Relaxed structures: Fm-3m Pt(111) on Pm-3m ZrRu(111)

3 cells of Pt(111) on 1 of ZrRu(111), with [11-2] along [10-1]; the film is strained by −4.5% and −4.5% in the plane and +6.0% along its normal. The learned potential PET-MAD placed the film on the substrate, for up to three pairs of terminations. DFT then relaxed up to 6 Å on each side of the interface, with the rest of the substrate held and the rest of the film rigid, and the same atoms of each slab alone.

The interface (Pt18Ru7Zr7), relaxed in r2SCAN+rVV10:
32
Lattice="4.602 0 0 -2.301 3.9854 0 0 0 40.32" pbc="T T F"
Zr 0.001 2.656 7.129
Ru 2.299 1.324 8.075
Zr 2.3 3.983 8.822
Ru -0.002 2.654 9.796
Zr 2.3 1.328 10.751
Ru 2.3 3.984 11.696
Zr 0 2.657 12.648
Ru 2.301 1.328 13.588
Zr -2.299 3.985 14.57
Ru -0.001 2.657 15.425
Zr 2.3 1.329 16.406
Ru 2.3 3.983 17.24
Zr 0.007 2.649 18.534
Ru 2.302 1.324 18.891
Pt 0.765 1.308 21.047
Pt 3.071 2.649 21.048
Pt 0.776 3.962 21.027
Pt 4.522 0.128 23.478
Pt 2.22 1.457 23.54
Pt -0.08 2.788 23.5
Pt 1.15 0.746 25.944
Pt -1.146 2.078 25.938
Pt 1.154 3.405 25.926
Pt 0.088 0.028 28.353
Pt 2.389 1.357 28.353
Pt 0.088 2.685 28.353
Pt 1.62 0.022 30.751
Pt -0.681 1.351 30.751
Pt 1.62 2.679 30.751
Pt 3.15 0.023 33.203
Pt 0.849 1.351 33.203
Pt -1.452 2.68 33.203

The strained slab of Fm-3m Pt(111) alone (Pt18), relaxed in r2SCAN+rVV10:
18
Lattice="4.602 0 0 -2.301 3.9854 0 0 0 25.6" pbc="T T F"
Pt 0.864 1.103 6.788
Pt 3.166 2.431 6.788
Pt 0.865 3.76 6.788
Pt 4.508 0.137 9.217
Pt 2.207 1.465 9.217
Pt -0.093 2.794 9.217
Pt 1.124 0.729 11.616
Pt -1.177 2.057 11.616
Pt 1.124 3.386 11.616
Pt 2.355 1.267 14.022
Pt 0.054 2.595 14.022
Pt -2.247 3.924 14.022
Pt -0.715 1.261 16.42
Pt 1.586 2.589 16.42
Pt -0.715 3.918 16.42
Pt 0.815 1.261 18.872
Pt -1.486 2.59 18.872
Pt 0.815 3.918 18.872

The interface (Pt18Ru7Zr7), relaxed in r2SCAN+rVV10:
32
Lattice="4.602 0 0 -2.301 3.9854 0 0 0 40.32" pbc="T T F"
Ru 2.299 1.32 6.992
Zr 2.302 3.979 7.556
Ru -0.001 2.655 8.577
Zr 2.302 1.326 9.453
Ru 2.3 3.983 10.39
Zr 0.001 2.657 11.323
Ru 2.301 1.328 12.285
Zr 0 0 13.225
Ru 0.003 2.652 14.147
Zr 2.305 1.322 15.106
Ru 2.302 3.975 16.024
Zr 0.007 2.648 16.961
Ru 2.312 1.301 17.87
Zr -2.288 3.973 18.98
Pt 0.002 2.655 19.584
Pt 2.281 1.96 20.877
Pt -0.089 0.675 21.466
Pt -0.994 2.266 23.461
Pt 1.341 0.931 23.647
Pt 1.299 3.558 23.634
Pt 2.515 1.475 26.038
Pt 0.202 2.797 25.999
Pt 0.209 0.142 26.067
Pt 1.464 0.649 28.454
Pt -0.837 1.977 28.454
Pt 1.464 3.305 28.454
Pt 2.996 0.642 30.852
Pt 0.695 1.971 30.852
Pt -1.606 3.299 30.852
Pt -0.076 0.643 33.304
Pt 2.225 1.972 33.304
Pt -0.076 3.3 33.304
